Relaxed structures from a DFT study of atomic Rh adsorbed on Rh(111) precovered with 9.9 AlCl per nm²

They can include metastable forms and reference structures, such as a clean host or a free molecule. Learned potentials proposed many of the starting structures, and made any amorphous part.

A slab (Al10Cl10Rh65), relaxed in rev-vdW-DF2 with the first 32 atoms held:
85
Lattice="10.7803 0 0 -5.3901 9.336 0 0 0 25" pbc="T T F"
Rh 0 1.556 6
Rh 2.695 1.556 6
Rh 5.39 1.556 6
Rh 8.085 1.556 6
Rh -1.347 3.89 6
Rh 1.347 3.89 6
Rh 4.043 3.89 6
Rh 6.738 3.89 6
Rh -2.695 6.224 6
Rh 0 6.224 6
Rh 2.695 6.224 6
Rh 5.39 6.224 6
Rh -4.043 8.558 6
Rh -1.348 8.558 6
Rh 1.348 8.558 6
Rh 4.043 8.558 6
Rh 1.347 0.778 8.2
Rh 4.043 0.778 8.2
Rh 6.738 0.778 8.2
Rh 9.433 0.778 8.2
Rh 0 3.112 8.2
Rh 2.695 3.112 8.2
Rh 5.39 3.112 8.2
Rh 8.085 3.112 8.2
Rh -1.347 5.446 8.2
Rh 1.347 5.446 8.2
Rh 4.043 5.446 8.2
Rh 6.738 5.446 8.2
Rh -2.695 7.78 8.2
Rh 0 7.78 8.2
Rh 2.695 7.78 8.2
Rh 5.39 7.78 8.2
Rh 2.694 4.657 10.34
Rh 0.013 0.016 10.369
Rh 2.692 0.002 10.418
Rh 8.074 0.016 10.389
Rh 1.352 2.324 10.394
Rh 4.028 2.321 10.372
Rh 6.738 2.348 10.414
Rh 9.415 2.34 10.391
Rh -0.008 4.666 10.355
Rh 5.397 4.66 10.376
Rh 8.076 4.671 10.419
Rh -4.04 7.001 10.382
Rh -1.348 7.018 10.393
Rh 1.35 6.995 10.364
Rh 4.045 7.017 10.357
Rh -0.005 9.335 10.38
Rh 4.014 3.921 12.493
Rh -0.048 1.565 12.622
Rh 5.386 1.572 12.557
Rh -1.343 3.903 12.559
Rh 1.323 3.919 12.553
Rh 0.01 6.194 12.6
Rh 2.67 6.221 12.565
Rh 5.351 6.231 12.591
Rh -2.691 6.255 12.649
Rh -4.09 8.537 12.568
Rh 1.349 8.526 12.551
Rh 4.044 8.606 12.567
Rh -1.308 8.551 12.725
Rh 2.686 1.57 12.833
Rh 8.058 1.558 12.836
Rh 6.685 3.927 12.892
Al 6.438 0.553 14.478
Al 1.122 2.468 14.509
Al 4.272 2.474 14.494
Al 3.756 7.255 14.483
Al -2.917 9.18 14.55
Al 9.568 0.692 14.646
Al 8.297 3.342 14.605
Al 1.585 5.363 14.582
Al 6.757 5.814 14.619
Al -1.091 6.912 14.626
Rh 4.402 5.012 14.819
Cl 0.833 0.655 16.145
Cl -2.131 5.209 16.103
Cl 0.718 6.87 16.129
Cl 0.954 3.83 16.273
Cl 3.398 8.481 16.309
Cl 8.893 2.214 16.444
Cl -2.068 8.275 16.401
Cl 5.958 0.821 16.541
Cl 4.037 3.297 16.543
Cl 5.707 6.335 16.552

A slab (Al10Cl10Rh65), relaxed in rev-vdW-DF2 with the first 32 atoms held:
85
Lattice="10.7803 0 0 -5.3901 9.336 0 0 0 25" pbc="T T F"
Rh 0 1.556 6
Rh 2.695 1.556 6
Rh 5.39 1.556 6
Rh 8.085 1.556 6
Rh -1.347 3.89 6
Rh 1.347 3.89 6
Rh 4.043 3.89 6
Rh 6.738 3.89 6
Rh -2.695 6.224 6
Rh 0 6.224 6
Rh 2.695 6.224 6
Rh 5.39 6.224 6
Rh -4.043 8.558 6
Rh -1.348 8.558 6
Rh 1.348 8.558 6
Rh 4.043 8.558 6
Rh 1.347 0.778 8.2
Rh 4.043 0.778 8.2
Rh 6.738 0.778 8.2
Rh 9.433 0.778 8.2
Rh 0 3.112 8.2
Rh 2.695 3.112 8.2
Rh 5.39 3.112 8.2
Rh 8.085 3.112 8.2
Rh -1.347 5.446 8.2
Rh 1.347 5.446 8.2
Rh 4.043 5.446 8.2
Rh 6.738 5.446 8.2
Rh -2.695 7.78 8.2
Rh 0 7.78 8.2
Rh 2.695 7.78 8.2
Rh 5.39 7.78 8.2
Rh 2.694 4.657 10.34
Rh 0.013 0.016 10.369
Rh 2.691 0.002 10.418
Rh 8.074 0.016 10.388
Rh 1.351 2.324 10.394
Rh 4.028 2.321 10.373
Rh 6.738 2.348 10.414
Rh 9.414 2.34 10.391
Rh -0.008 4.665 10.355
Rh 5.397 4.66 10.377
Rh 8.076 4.671 10.419
Rh -4.041 7 10.382
Rh -1.348 7.018 10.393
Rh 1.349 6.995 10.363
Rh 4.044 7.017 10.357
Rh -0.006 9.335 10.38
Rh 4.013 3.921 12.494
Rh 1.349 8.526 12.55
Rh -0.049 1.565 12.621
Rh 5.385 1.573 12.558
Rh -1.344 3.903 12.559
Rh 1.323 3.919 12.553
Rh 0.01 6.194 12.599
Rh 2.668 6.222 12.565
Rh 5.35 6.231 12.592
Rh -2.691 6.256 12.648
Rh -4.091 8.537 12.568
Rh 4.043 8.607 12.567
Rh -1.309 8.55 12.726
Rh 2.685 1.569 12.833
Rh 8.057 1.558 12.835
Rh 6.686 3.928 12.887
Al 6.437 0.552 14.477
Al 1.121 2.467 14.509
Al 4.269 2.473 14.494
Al 3.76 7.254 14.481
Al -2.918 9.179 14.549
Al 9.565 0.692 14.647
Al 8.295 3.341 14.603
Al 1.59 5.359 14.583
Al 6.756 5.814 14.617
Al -1.092 6.91 14.625
Rh 4.402 5.01 14.823
Cl 0.827 0.65 16.142
Cl -2.132 5.207 16.1
Cl 0.716 6.865 16.126
Cl 0.957 3.826 16.275
Cl 3.395 8.478 16.308
Cl 8.889 2.213 16.442
Cl -2.069 8.274 16.401
Cl 5.956 0.818 16.541
Cl 4.041 3.297 16.544
Cl 5.707 6.338 16.55

A slab (Al10Cl10Rh65), relaxed in rev-vdW-DF2 with the first 32 atoms held:
85
Lattice="10.7803 0 0 -5.3901 9.336 0 0 0 25" pbc="T T F"
Rh 0 1.556 6
Rh 2.695 1.556 6
Rh 5.39 1.556 6
Rh 8.085 1.556 6
Rh -1.347 3.89 6
Rh 1.347 3.89 6
Rh 4.043 3.89 6
Rh 6.738 3.89 6
Rh -2.695 6.224 6
Rh 0 6.224 6
Rh 2.695 6.224 6
Rh 5.39 6.224 6
Rh -4.043 8.558 6
Rh -1.348 8.558 6
Rh 1.348 8.558 6
Rh 4.043 8.558 6
Rh 1.347 0.778 8.2
Rh 4.043 0.778 8.2
Rh 6.738 0.778 8.2
Rh 9.433 0.778 8.2
Rh 0 3.112 8.2
Rh 2.695 3.112 8.2
Rh 5.39 3.112 8.2
Rh 8.085 3.112 8.2
Rh -1.347 5.446 8.2
Rh 1.347 5.446 8.2
Rh 4.043 5.446 8.2
Rh 6.738 5.446 8.2
Rh -2.695 7.78 8.2
Rh 0 7.78 8.2
Rh 2.695 7.78 8.2
Rh 5.39 7.78 8.2
Rh 4.043 7.017 10.349
Rh 2.693 0.003 10.441
Rh 5.381 -0.001 10.381
Rh 8.076 0.013 10.388
Rh 1.355 2.316 10.395
Rh 4.028 2.331 10.384
Rh 6.737 2.347 10.413
Rh 9.427 2.324 10.39
Rh -0.002 4.665 10.352
Rh 2.694 4.656 10.35
Rh 5.398 4.664 10.358
Rh 8.085 4.665 10.404
Rh -4.029 7.008 10.382
Rh -1.353 7.027 10.38
Rh 1.343 7 10.352
Rh -5.367 9.332 10.398
Rh -1.327 3.879 12.544
Rh 1.33 3.908 12.542
Rh 4.035 3.959 12.54
Rh 2.65 6.229 12.547
Rh 5.351 6.212 12.526
Rh -0.038 1.545 12.636
Rh 5.382 1.571 12.574
Rh -2.644 6.203 12.62
Rh 0.001 6.2 12.593
Rh 1.338 8.536 12.553
Rh 4.026 8.585 12.569
Rh 6.694 3.922 12.726
Rh -4.077 8.518 12.703
Rh -1.315 8.553 12.726
Rh 2.691 1.587 12.837
Rh 8.054 1.569 12.808
Al 6.462 0.594 14.491
Al 1.111 2.484 14.532
Al 4.275 2.533 14.495
Al 1.444 5.434 14.509
Al 6.734 6.63 14.498
Al 3.807 7.079 14.467
Al 9.508 0.721 14.614
Al 8.218 3.621 14.591
Al -1.032 6.958 14.649
Al -2.853 9.301 14.626
Rh 4.942 4.977 14.864
Cl -1.87 5.272 16.085
Cl 0.881 6.983 16.106
Cl 1.172 3.943 16.248
Cl 1.036 0.834 16.256
Cl 8.975 2.287 16.309
Cl 3.655 8.467 16.259
Cl -1.906 8.361 16.421
Cl 6.156 0.817 16.59
Cl 4.272 3.345 16.562
Cl 6.011 6.388 16.621

A slab (Al10Cl10Rh65), relaxed in rev-vdW-DF2 with the first 32 atoms held:
85
Lattice="10.7803 0 0 -5.3901 9.336 0 0 0 25" pbc="T T F"
Rh 0 1.556 6
Rh 2.695 1.556 6
Rh 5.39 1.556 6
Rh 8.085 1.556 6
Rh -1.347 3.89 6
Rh 1.347 3.89 6
Rh 4.043 3.89 6
Rh 6.738 3.89 6
Rh -2.695 6.224 6
Rh 0 6.224 6
Rh 2.695 6.224 6
Rh 5.39 6.224 6
Rh -4.043 8.558 6
Rh -1.348 8.558 6
Rh 1.348 8.558 6
Rh 4.043 8.558 6
Rh 1.347 0.778 8.2
Rh 4.043 0.778 8.2
Rh 6.738 0.778 8.2
Rh 9.433 0.778 8.2
Rh 0 3.112 8.2
Rh 2.695 3.112 8.2
Rh 5.39 3.112 8.2
Rh 8.085 3.112 8.2
Rh -1.347 5.446 8.2
Rh 1.347 5.446 8.2
Rh 4.043 5.446 8.2
Rh 6.738 5.446 8.2
Rh -2.695 7.78 8.2
Rh 0 7.78 8.2
Rh 2.695 7.78 8.2
Rh 5.39 7.78 8.2
Rh 0.001 4.671 10.33
Rh 1.34 7.01 10.35
Rh 0.002 0.013 10.425
Rh 5.392 0.007 10.385
Rh 8.091 0.011 10.374
Rh 1.333 2.333 10.382
Rh 4.043 2.338 10.409
Rh 6.721 2.337 10.397
Rh 9.426 2.333 10.415
Rh -2.699 4.676 10.369
Rh 2.711 4.664 10.381
Rh 5.389 4.665 10.414
Rh -4.053 7.03 10.379
Rh -1.357 7.004 10.365
Rh 4.048 7.003 10.356
Rh -2.697 9.33 10.383
Rh 1.338 3.912 12.505
Rh 8.027 1.544 12.649
Rh 2.678 1.576 12.555
Rh -1.354 3.935 12.57
Rh 6.757 3.894 12.58
Rh -2.738 6.215 12.58
Rh -0.003 6.205 12.581
Rh 2.678 6.23 12.555
Rh 5.371 6.246 12.611
Rh -1.308 8.524 12.553
Rh 1.356 8.539 12.601
Rh 3.998 8.545 12.551
Rh 5.369 1.529 12.726
Rh -0.016 1.61 12.849
Rh -4.047 8.566 12.795
Rh 4.01 3.888 12.895
Al 3.004 0.104 14.436
Al 4.015 5.719 14.535
Al -1.423 5.862 14.528
Al 1.303 6.845 14.545
Al 6.651 0.526 14.641
Al 9.091 2.494 14.585
Al 2.421 2.934 14.559
Al 5.627 3.249 14.587
Al 6.723 6.836 14.613
Al 5.078 9.267 14.568
Rh 0.156 4.117 14.798
Cl 8.674 0.609 16.09
Cl 5.745 5.1 16.163
Cl 0.405 8.304 16.153
Cl 2.923 6.602 16.265
Cl -2.32 6.837 16.321
Cl 2.987 0.847 16.448
Cl 5.982 2.072 16.436
Cl 5.753 8.237 16.426
Cl -1.693 3.743 16.487
Cl 1.795 3.705 16.567

A slab (Al10Cl10Rh64), relaxed in rev-vdW-DF2 with the first 32 atoms held:
84
Lattice="10.7803 0 0 -5.3901 9.336 0 0 0 25" pbc="T T F"
Rh 0 1.556 6
Rh 2.695 1.556 6
Rh 5.39 1.556 6
Rh 8.085 1.556 6
Rh -1.347 3.89 6
Rh 1.347 3.89 6
Rh 4.043 3.89 6
Rh 6.738 3.89 6
Rh -2.695 6.224 6
Rh 0 6.224 6
Rh 2.695 6.224 6
Rh 5.39 6.224 6
Rh -4.043 8.558 6
Rh -1.348 8.558 6
Rh 1.348 8.558 6
Rh 4.043 8.558 6
Rh 1.347 0.778 8.2
Rh 4.043 0.778 8.2
Rh 6.738 0.778 8.2
Rh 9.433 0.778 8.2
Rh 0 3.112 8.2
Rh 2.695 3.112 8.2
Rh 5.39 3.112 8.2
Rh 8.085 3.112 8.2
Rh -1.347 5.446 8.2
Rh 1.347 5.446 8.2
Rh 4.043 5.446 8.2
Rh 6.738 5.446 8.2
Rh -2.695 7.78 8.2
Rh 0 7.78 8.2
Rh 2.695 7.78 8.2
Rh 5.39 7.78 8.2
Rh 2.688 4.67 10.347
Rh 0.009 0.011 10.373
Rh 2.695 0.01 10.421
Rh 8.081 0.003 10.391
Rh 1.349 2.322 10.396
Rh 4.028 2.339 10.378
Rh 6.737 2.339 10.412
Rh 9.414 2.336 10.396
Rh -0.006 4.665 10.357
Rh 5.402 4.662 10.375
Rh 8.082 4.665 10.415
Rh -4.035 7.004 10.365
Rh -1.353 7.024 10.384
Rh 1.346 6.99 10.371
Rh 4.035 7.005 10.364
Rh -0.003 9.333 10.379
Rh 1.332 3.921 12.54
Rh 4.025 3.948 12.501
Rh 1.35 8.516 12.531
Rh -0.048 1.55 12.628
Rh 5.381 1.57 12.561
Rh -1.342 3.889 12.573
Rh -0.015 6.202 12.588
Rh 5.384 6.23 12.554
Rh -2.697 6.251 12.628
Rh -4.077 8.547 12.567
Rh 4.053 8.562 12.585
Rh 2.687 6.212 12.666
Rh -1.313 8.561 12.736
Rh 8.059 1.516 12.832
Rh 6.693 3.889 12.849
Rh 2.712 1.6 12.856
Al 6.375 0.487 14.478
Al 1.138 2.479 14.5
Al 4.405 2.692 14.49
Al 1.324 5.452 14.529
Al 6.7 5.652 14.533
Al 4.05 6.999 14.507
Al 8.277 3.268 14.599
Al -1.21 6.905 14.61
Al -2.913 9.231 14.555
Al 9.543 0.614 14.65
Cl 0.755 0.641 16.13
Cl -2.304 5.148 16.132
Cl 0.56 6.84 16.182
Cl 3.249 8.394 16.171
Cl 1.012 3.841 16.254
Cl 5.526 6.386 16.28
Cl 8.854 2.15 16.444
Cl -2.187 8.23 16.404
Cl 5.874 0.781 16.527
Cl 4.177 3.453 16.472
